Relaxed surfaces of MnSiO3 (C2/c)

Miller indices refer to the conventional cell with roughly a = 9.9 Å, b = 9.3 Å, c = 5.3 Å, beta = 109.4°. A slab's termination, or an adsorbate's site, needn't be the most stable one. Unless it was free, the lattice is the bulk crystal's, which may come from another functional.

A (011) slab (20 Mn, 60 O and 20 Si atoms), relaxed in r2SCAN+U with the first 38 atoms held:
100
Lattice="9.9165 0 0 -1.7704 10.5469 0 0 0 25.3794" pbc="T T F"
O 7.502 5.498 10.556
O 1.659 10.498 10.705
O 5.022 6.389 10.788
O 8.031 2.996 10.912
O 7.145 8.089 11.01
Mn 9.474 1.434 11.127
Si 0.712 6.531 11.113
Si 6.549 6.624 11.284
O 2.239 6.821 11.578
O -0.821 10.214 11.581
Si 4.785 10.411 11.875
Mn 3.63 5.054 12.032
Si 0.706 10.504 12.046
O 4.189 8.946 12.149
O 5.074 3.492 12.247
O 8.082 0.099 12.371
O -0.241 6.536 12.454
O 5.602 0.99 12.603
Mn 8.589 3.916 12.654
Mn 7.704 9.06 12.725
O 2.544 1.439 12.776
O 6.617 6.44 12.925
O 0.064 2.33 13.009
O 1.302 9.484 13.132
O 2.187 4.03 13.231
Si 5.67 2.472 13.334
Mn 2.745 7.922 13.348
Si 1.591 2.565 13.504
O 7.197 2.762 13.799
O 4.137 6.155 13.801
Si -0.173 6.352 14.096
Mn 8.589 0.995 14.252
Si 5.664 6.445 14.266
O -0.77 4.887 14.369
O -1.655 9.98 14.467
O 1.354 6.587 14.591
O 4.717 2.478 14.674
O -1.126 7.478 14.824
O 0.697 6.918 7.371
O 6.96 0.804 7.664
O 5.677 6.34 7.741
Mn -0.285 5.294 7.812
Mn 5.723 2.222 7.934
Si 6.392 7.67 8.092
O 7.91 7.961 8.065
O 1.167 3.748 8.158
Mn 0.483 1.734 8.415
O 8.25 4.043 8.414
Si 1.506 7.619 8.525
O 2.006 9.194 8.454
O 1.668 0.108 8.614
O 5.446 8.877 8.602
O 4.048 1.409 8.72
O 2.87 6.861 8.927
Si 5.671 10.507 8.915
Mn 4.376 5.399 8.957
Si 3.208 0.063 9.054
O 8.983 0.313 9.292
O 5.855 3.64 9.387
Mn -1.31 9.148 9.634
Si 1.549 3.853 9.738
Si 7.437 4.016 9.791
O 0.42 7.629 9.916
O 3.126 4.128 10.084
O 6.478 0.156 10.245
O 1.154 2.407 10.313
O 0.617 5.054 10.414
Mn 3.694 7.997 10.411
Mn 4.419 2.453 10.569
Mn 1.957 10.523 14.811
Mn 2.681 4.979 14.969
O 5.759 7.922 14.966
O 6.992 0.022 15.066
O 1.668 2.273 15.134
O 3.25 8.848 15.295
O 5.956 5.347 15.464
Si -1.061 8.96 15.589
Si 4.827 9.123 15.642
Mn 7.685 3.828 15.745
O 0.521 9.336 15.993
O 9.08 2.117 16.088
Si 4.938 2.366 16.325
Mn 2 7.577 16.422
Si 0.704 2.469 16.464
O 3.506 6.115 16.452
O 4.098 1.02 16.66
O 6.478 2.321 16.766
O 0.93 4.1 16.777
O 4.37 3.782 16.925
Si 4.87 5.357 16.854
Mn 7.663 0.695 16.965
O 8.042 8.933 16.966
O 5.209 9.228 17.221
O 8.383 5.015 17.314
Si -0.016 5.306 17.287
Mn 2.423 0.207 17.445
O 0.699 6.636 17.638
Mn 6.661 7.682 17.567
O 1.186 1.626 17.715
O 5.679 6.057 18.008

A (11-2) slab (20 Mn, 60 O and 20 Si atoms), relaxed in r2SCAN+U with the first 38 atoms held:
100
Lattice="6.7815 0 0 -0.3565 13.3217 0 0 0 26.5753" pbc="T T F"
Mn 6.097 13.289 10.979
O 0.928 9.806 11.24
Si 2.778 12.584 11.163
O 4.23 0.456 11.265
O 1.319 2.934 11.327
Mn 0.48 5.651 11.38
Si 4.04 4.85 11.604
O 4.571 3.339 11.724
O 5.178 6 11.724
O 5.44 8.934 12.281
O 6.047 11.595 12.281
Si -0.204 10.084 12.4
Mn 3.357 9.283 12.624
O 6.744 1.156 12.74
O 2.517 11.999 12.678
Si 1.058 2.349 12.841
O 2.908 5.128 12.765
Mn 4.521 1.645 13.026
O 0.907 6.732 13.066
O 2.46 1.943 13.509
Mn 5.628 7.031 13.549
Si 2.31 6.327 13.734
O 0.459 3.548 13.811
O 3.405 7.519 13.836
O 0.493 9.998 13.897
Mn 6.436 12.715 13.951
Si 3.215 11.913 14.175
O 3.745 10.403 14.294
O 4.353 13.064 14.294
O 4.971 2.676 14.852
O 5.578 5.337 14.851
Si 6.109 3.826 14.971
Mn 2.888 3.025 15.195
O 2.048 5.741 15.249
O 5.919 8.22 15.31
O 2.082 12.192 15.335
Si 0.232 9.413 15.412
Mn 3.695 8.709 15.596
O -0.046 10.62 6.872
O 6.204 7.954 7.196
Mn 1.646 11.492 7.333
Mn 4.183 7.707 7.528
O 1.251 0.103 7.677
O 3.522 11.115 7.717
Si -0.226 9.393 7.85
O 2.643 6.32 7.895
Mn 5.921 0.409 8.049
O 4.185 3.929 8.186
Mn 0.407 6.266 8.335
O 3.863 0.708 8.406
Si 2.296 0.728 8.731
Si 3.707 5.334 8.715
O 1.212 9.301 8.705
O 4.983 6.391 8.865
O 1.993 2.318 8.988
O 5.232 9.582 8.952
Si 4.391 11.085 9.052
O 5.582 12.15 9.274
O 0.4 4.511 9.517
O 6.322 1.869 9.593
Mn 4.3 2.537 9.679
Si 0.732 2.97 9.807
O 0.485 7.375 10.185
Si 1.475 8.668 10.209
O 1.564 13.21 10.223
O 3.151 5.137 10.261
O 3.399 11.254 10.378
Mn 5.015 7.779 10.472
O 2.988 8.389 10.679
O 0.379 0.288 15.896
Mn 5.134 0.897 16.103
O 6.394 10.743 16.198
O 0.217 3.539 16.314
Si 1.892 0.008 16.366
O 2.883 1.301 16.39
O 1.447 8.787 16.352
Si 2.636 5.706 16.769
Mn 5.849 6.138 16.897
O 3.827 6.806 16.982
O 2.967 4.164 17.059
O 4.21 9.847 17.301
Si 5.4 10.913 17.523
O 1.374 6.358 17.587
O 4.56 12.415 17.623
O 5.166 2.285 17.71
Si 1.072 7.947 17.844
Si 6.442 3.342 17.861
O 1.798 12.697 17.871
Mn 2.961 2.41 18.241
O 6.286 7.968 18.169
O 5.964 4.747 18.389
Mn 4.228 8.267 18.526
O 0.725 2.356 18.681
Si 3.237 12.604 18.725
O 2.116 8.573 18.898
O 6.27 10.883 18.859
Mn 5.966 0.968 19.048
Mn 1.364 10.505 19.241
O 3.945 0.722 19.379
O 3.057 11.377 19.702

A (131) slab (20 Mn, 60 O and 20 Si atoms), relaxed in r2SCAN+U with the first 34 atoms held:
100
Lattice="7.5622 0 0 -1.5388 12.6426 0 0 0 26.3377" pbc="T T F"
Si 1.861 1.235 11.203
Si 5.592 11.767 11.167
O 6.102 0.192 11.825
O -0.733 7.591 11.806
O 2.217 10.625 11.837
O 3.289 1.043 11.91
O 0.87 2.307 11.911
O 5.531 3.056 11.998
O 3.112 4.319 11.999
O 0.299 5.171 12.083
O 2.645 7.38 12.072
O 5.595 10.415 12.103
Si 4.54 4.128 12.706
Si -0.73 6.238 12.742
O 5.318 5.575 12.776
Mn 2.885 12.265 13.034
Mn 0.68 10.165 13.111
Mn 1.54 3.855 13.227
Mn 6.898 1.755 13.304
Si 2.951 7.783 13.595
O 4.465 8.445 13.562
Si 5.243 9.893 13.631
O 4.188 3.606 14.235
O -0.425 6.641 14.266
O 1.921 8.85 14.254
O -0.891 9.701 14.339
O 4.252 10.965 14.34
O 0.47 0.335 14.427
O 1.351 11.714 14.427
O 5.22 1.186 14.512
O 0.004 3.395 14.5
O 2.954 6.43 14.532
Si 1.898 0.143 15.135
Si 4.191 2.254 15.171
O 1.464 11.756 6.546
Mn 1.942 0.726 6.855
O 1.921 2.666 7.217
O 2.713 9.386 7.35
O 5.375 5.491 7.521
Si 2.4 10.995 7.536
O 3.97 11.543 7.524
O 0.261 0.061 7.553
Mn -0.392 5.405 8.354
Mn 2.327 7.767 8.418
Si 4.968 12.572 8.365
Mn 4.643 9.652 8.502
Si 2.186 3.115 8.698
O 3.675 3.773 8.925
Si 4.572 5.138 8.861
O 5.849 1.217 9.029
O 1.944 11.228 9.139
O 1.075 4.201 9.306
O 3.503 6.326 9.36
O 0.606 7.013 9.427
O 5.798 8.315 9.537
O 5.216 11.398 9.636
O 2.185 1.793 9.701
O 3.13 9.055 9.927
O 5.787 5.027 9.96
Si -0.346 8.068 10.25
Si 1.979 10.141 10.339
O 0.494 9.434 10.405
Mn 4.786 1.547 10.617
Mn 7.104 3.637 10.728
Mn 2.012 5.689 10.814
Mn 4.34 7.657 10.916
O -0.467 12.427 11.176
O 2.688 1.593 15.162
Mn 5.443 6.365 15.422
Mn 0.209 8.332 15.524
Mn 2.679 10.385 15.611
Mn 4.997 12.475 15.721
O 1.728 4.586 15.933
Si 0.241 3.881 15.998
Si 2.567 5.952 16.087
O 6.653 4.966 16.41
O 3.996 8.994 16.378
O 0.035 12.227 16.637
O 4.569 2.623 16.701
O 3.985 5.705 16.801
O 1.615 7.007 16.911
O 6.28 7.695 16.978
O 1.146 9.819 17.032
O 0.276 2.794 17.199
O 5.466 0.157 17.307
O 6.108 10.248 17.414
Si 5.211 8.883 17.477
Si 0.035 10.906 17.64
Mn 5.14 4.368 17.835
Mn -0.106 6.253 17.919
Si 4.813 1.448 17.972
Mn 2.613 8.615 17.984
O 3.497 1.321 18.783
O 5.814 2.472 18.815
Si -0.18 3.025 18.802
O 4.408 8.529 18.818
O -0.497 4.634 18.987
O 0.3 11.356 19.121
Mn 1.817 0.653 19.483
O 0.758 2.268 19.793

A (021) slab (16 Mn, 48 O and 16 Si atoms), relaxed in r2SCAN+U with the first 34 atoms held:
80
Lattice="7.5622 0 0 3.3818 8.9923 0 0 0 28.4167" pbc="T T F"
Mn 4.861 2.748 11.593
O 7.862 6.654 11.953
O 3.112 5.811 12.101
Si 1.861 2.626 12.168
Si 6.832 7.859 12.299
O 5.531 4.594 12.442
O 1.083 1.214 12.492
O 5.318 7.23 12.51
O 8.432 3.85 12.56
Si 7.131 0.584 12.703
Si 4.54 5.817 12.834
O 3.289 2.633 12.901
O 6.102 1.79 13.049
Mn 9.103 5.696 13.409
O 7.138 8.659 13.657
O 10.516 8.527 13.97
Mn 6.898 3.695 14.05
Mn 4.424 1.569 14.367
O 4.188 5.728 14.447
O 7.566 5.597 14.76
Mn 5.601 8.56 15.007
O 5.22 3.473 15.368
O 8.032 2.63 15.516
Si 10.163 8.438 15.583
Si 4.191 4.679 15.714
O 2.889 1.414 15.857
O 2.677 4.05 15.925
O 9.385 7.026 15.907
O 5.791 0.669 15.975
Si 7.871 6.396 16.118
Si 1.898 2.637 16.249
O 4.029 8.445 16.316
O 6.842 7.602 16.464
Mn 6.461 2.515 16.824
O 5.575 5.222 7.55
Mn 1.567 1.263 7.683
O 2.043 3.082 7.866
Mn 7.332 5.795 8.283
O 6.156 8.863 8.414
O 7.676 0.648 8.906
Si 4.717 5.458 8.883
O 3.629 6.677 8.985
O 8.281 7.454 9.051
Si 2.319 3.68 9.311
O 5.017 1.051 9.441
Si 7.422 8.748 9.39
O 3.89 4.148 9.482
O 8.796 4.871 9.598
Mn 4.728 8.121 9.837
Si 6.575 1.175 9.922
O 5.88 5.951 9.944
Mn 9.654 6.641 10.403
O 6.646 2.661 10.489
O 2.169 2.604 10.553
O 6.685 8.74 10.908
Mn 7.147 4.705 11.012
O 6.735 0.001 11.208
O 4.587 5.262 17.209
Mn 4.175 0.558 17.405
O 8.019 5.515 17.509
O 4.676 2.602 17.928
O 1.591 2.659 17.863
Mn 5.05 7.615 18.014
Si 4.746 4.088 18.495
O 8.823 8.305 18.473
Mn 2.414 6.134 18.58
O 2.525 0.392 18.819
O 7.431 1.115 18.934
O 6.305 4.212 18.976
Si 7.282 5.508 19.027
Si 1.44 1.583 19.106
O 6.422 6.802 19.366
O 3.513 7.579 19.431
O 3.646 4.615 19.511
Si 9.986 8.798 19.533
O 8.548 5.393 20.003
Mn 7.371 8.461 20.134
O 1.716 2.181 20.55
Mn 2.192 4 20.734
O 5.747 0.042 20.866

A (100) slab (12 Mn, 36 O and 12 Si atoms), relaxed in r2SCAN+U with the first 24 atoms held:
60
Lattice="5.3623 0 0 0 9.2529 0 0 0 28.3207" pbc="T T F"
Mn 2.978 2.239 11.82
Mn 0.296 3.684 11.82
Mn 2.978 5.569 11.82
Mn 0.296 7.014 11.82
O 1.302 2.211 12.998
O 3.862 3.801 12.985
O 1.181 5.452 12.985
O 3.983 7.042 12.998
O 4.996 0.156 13.203
O 2.315 9.097 13.203
Si 1.061 0.794 13.713
Si 3.743 8.459 13.713
Si 3.849 3.832 14.607
Si 1.168 5.42 14.607
O 5.277 4.471 15.118
O 2.596 4.782 15.118
O 1.049 0.825 15.335
O 3.609 2.416 15.323
O 0.928 6.837 15.323
O 3.73 8.428 15.335
Mn 4.615 0.942 16.5
Mn 1.933 2.387 16.5
Mn 4.615 6.866 16.5
Mn 1.933 8.311 16.5
Mn 3.143 1.146 7.827
Mn 0.462 8.107 7.826
O 1.901 2.424 8.345
O 4.583 6.829 8.345
O 4.967 0.649 8.382
O 2.286 8.604 8.382
O 3.5 4.48 8.52
O 0.819 4.774 8.519
Si 2.075 3.865 9.018
Si 4.756 5.388 9.018
Si 5.032 0.783 10.013
Si 2.351 8.471 10.014
O 1.113 0.218 10.539
O 3.794 9.037 10.539
O 4.66 2.199 10.639
O 1.979 7.055 10.639
O 2.082 3.807 10.658
O 4.762 5.446 10.658
O 2.774 0.798 17.646
O 0.093 8.455 17.646
O 0.274 2.43 17.668
O 2.955 6.823 17.668
O 3.941 4.417 17.908
O 1.259 4.836 17.908
Si 0.048 3.825 18.387
Si 2.729 5.428 18.387
Si 2.733 0.744 19.285
Si 0.052 8.51 19.285
O 4.216 0.253 19.775
O 1.535 9 19.775
O 2.438 2.171 19.945
O 5.119 7.083 19.945
O 0.007 3.907 20.026
O 2.688 5.346 20.026
Mn 3.5 3.552 20.575
Mn 0.819 5.701 20.575

A (131) slab (20 Mn, 60 O and 20 Si atoms), relaxed in r2SCAN+U with the first 46 atoms held:
100
Lattice="7.5622 0 0 -1.5388 12.6426 0 0 0 28.584" pbc="T T F"
O -0.343 4.886 11.47
Mn 4.787 11.576 11.728
Mn 2.582 9.476 11.805
Mn 3.442 3.166 11.921
Mn 1.237 1.066 11.998
Si 4.852 7.094 12.29
O 6.366 7.756 12.256
Si -0.418 9.204 12.326
O 6.089 2.917 12.929
O 3.823 8.161 12.949
O 1.477 5.952 12.96
O 1.01 9.012 13.033
O 6.153 10.276 13.034
O 3.252 11.025 13.121
O 0.833 12.288 13.122
O 7.121 0.497 13.207
O 1.905 2.706 13.195
O 4.855 5.741 13.226
Si 2.261 12.097 13.829
O 4.578 0.902 13.899
Si 6.092 1.565 13.865
Mn -0.06 5.492 14.234
Mn 2.145 7.592 14.157
Mn 4.619 9.724 14.427
Mn -0.739 11.824 14.35
Si 2.21 3.109 14.719
O 3.724 3.772 14.685
Si 4.503 5.219 14.755
O 6.397 1.967 15.389
O 1.181 4.176 15.377
O 1.909 11.575 15.358
O 5.931 5.028 15.462
O 3.512 6.291 15.463
O 0.61 7.04 15.55
O 5.753 8.304 15.551
O 2.941 9.155 15.635
O 5.287 11.364 15.624
O 2.213 1.757 15.655
Si -0.381 8.112 16.258
O 0.398 9.56 16.328
Si 1.912 10.223 16.294
Mn 7.066 3.607 16.586
Mn 4.861 1.507 16.663
Mn 4.182 7.84 16.779
Mn 1.977 5.74 16.856
O -0.456 12.43 17.114
Mn -0.305 8.699 7.878
O 0.481 6.874 7.976
O 2.525 5.059 8.317
O -0.462 10.535 8.3
O 4.43 1.394 8.715
Si 1.868 6.438 8.719
O 2.93 7.685 8.728
O 5.599 7.888 8.767
Mn 3.37 3.465 9.207
Mn 6.39 0.977 9.508
Si 4.234 8.08 9.606
Mn 6.673 6.441 9.719
O 1.317 11.836 9.726
Si -0.15 11.105 9.755
Si 3.731 0.563 9.941
O 1.18 6.555 10.309
O -1.268 12.151 10.333
O 4.013 9.447 10.409
O 2.754 1.655 10.645
O 5.029 3.688 10.635
O -0.2 2.309 10.676
O 4.498 6.801 10.729
O 5.02 0.159 10.844
O -0.05 9.791 10.815
O 2.289 4.356 10.9
Si 6.426 3.398 11.378
Si 1.262 5.386 11.478
Si 5.502 11.929 17.106
Si 1.876 1.275 17.206
O 6.012 0.317 17.684
O 3.282 4.513 17.739
O -0.748 7.525 17.769
O 3.273 0.986 17.949
O 0.939 2.364 17.908
O 5.548 3.018 17.94
O 2.265 10.516 17.855
O 2.751 7.87 18.176
O 0.469 5.165 18.251
O 5.585 10.761 18.276
Si 4.571 4.111 18.642
Si -0.65 6.211 18.829
O 5.446 5.48 18.856
Mn 0.092 10.875 18.865
Si 2.53 9.237 18.978
Mn 1.912 3.696 19.076
Mn 4.934 1.209 19.377
O 1.165 9.428 19.818
O 3.872 3.28 19.869
O 3.834 9.633 19.856
Si 4.897 10.879 19.866
O -0.338 6.781 20.284
O 4.24 12.258 20.267
O 6.283 10.442 20.608
Mn -0.493 8.617 20.706

A (130) slab (16 Mn, 48 O and 16 Si atoms), relaxed in r2SCAN+U:
80
Lattice="5.3623 0 0 -0.4514 14.7833 0 0 0 28.0046" pbc="T T F"
O 2.892 0.844 7.178
Mn 1.4 1.926 7.74
O 2.615 12.943 7.914
O 5.257 3.123 8.043
Si 2.624 14.483 8.281
Mn 1.958 11.582 9.121
O 4.413 0 9.264
O 1.734 0.103 9.266
Si 4.664 3.441 9.481
O 0.16 12.516 9.56
O 3.099 2.842 9.745
Si -0.023 14.083 9.857
O 4.555 4.996 9.958
O 1.081 9.892 10.014
Mn 2.908 6.032 10.371
O 0.398 2.681 10.513
O 1.29 7.196 10.637
Mn 4.924 11.134 10.893
O 3.028 11.95 10.913
Si 1.963 2.938 10.969
Si 1.182 8.726 11.114
O -0.14 14.361 11.446
O 2.006 4.48 11.524
Mn 4.014 0.726 11.654
Mn 0.204 5.58 11.84
O -0.241 8.995 11.974
O 2.363 1.839 12.061
O 3.794 6.73 12.222
O 2.44 9.031 12.158
Si 2.643 12.336 12.418
Si 3.817 8.278 12.702
O 1.111 11.723 12.713
O 2.657 13.89 12.85
O 4.558 4.079 13.043
Mn 1.338 0.278 13.126
O 3.833 11.551 13.3
Mn 2.858 5.135 13.414
O 4.908 1.387 13.54
O 1.147 6.268 13.722
Si -0.027 11.875 13.944
Si 4.936 2.908 14.061
O 3.763 8.514 14.283
O 0.001 13.396 14.465
Mn 2.052 9.649 14.589
O 1.075 3.232 14.707
Mn 3.572 14.506 14.878
O 0.352 10.705 14.963
O 2.253 0.893 15.155
O 3.798 3.06 15.292
Si 1.092 6.504 15.302
Si 2.267 2.447 15.588
O 2.468 5.751 15.848
O 1.116 8.053 15.782
O 2.547 12.944 15.945
O 5.149 5.788 16.03
Mn 4.705 9.203 16.163
Mn 0.896 14.057 16.349
O 2.903 10.304 16.48
O 5.049 0.42 16.561
Si 3.727 6.057 16.891
Si 2.946 11.844 17.036
O 1.882 2.832 17.093
Mn -0.015 3.649 17.109
O 3.619 7.587 17.368
O 4.511 12.101 17.494
Mn 2.002 8.75 17.632
O 3.829 4.892 17.991
O 0.354 9.787 18.047
Si 4.934 0.7 18.149
O 1.811 11.94 18.261
O 4.751 2.268 18.445
Si 0.245 11.341 18.525
O 0.949 0.002 18.744
O 3.178 14.681 18.743
Mn 2.952 3.201 18.884
Si 2.287 0.301 19.727
O -0.348 11.658 19.962
O 2.297 1.841 20.095
Mn 3.51 12.857 20.264
O 2.019 13.939 20.829
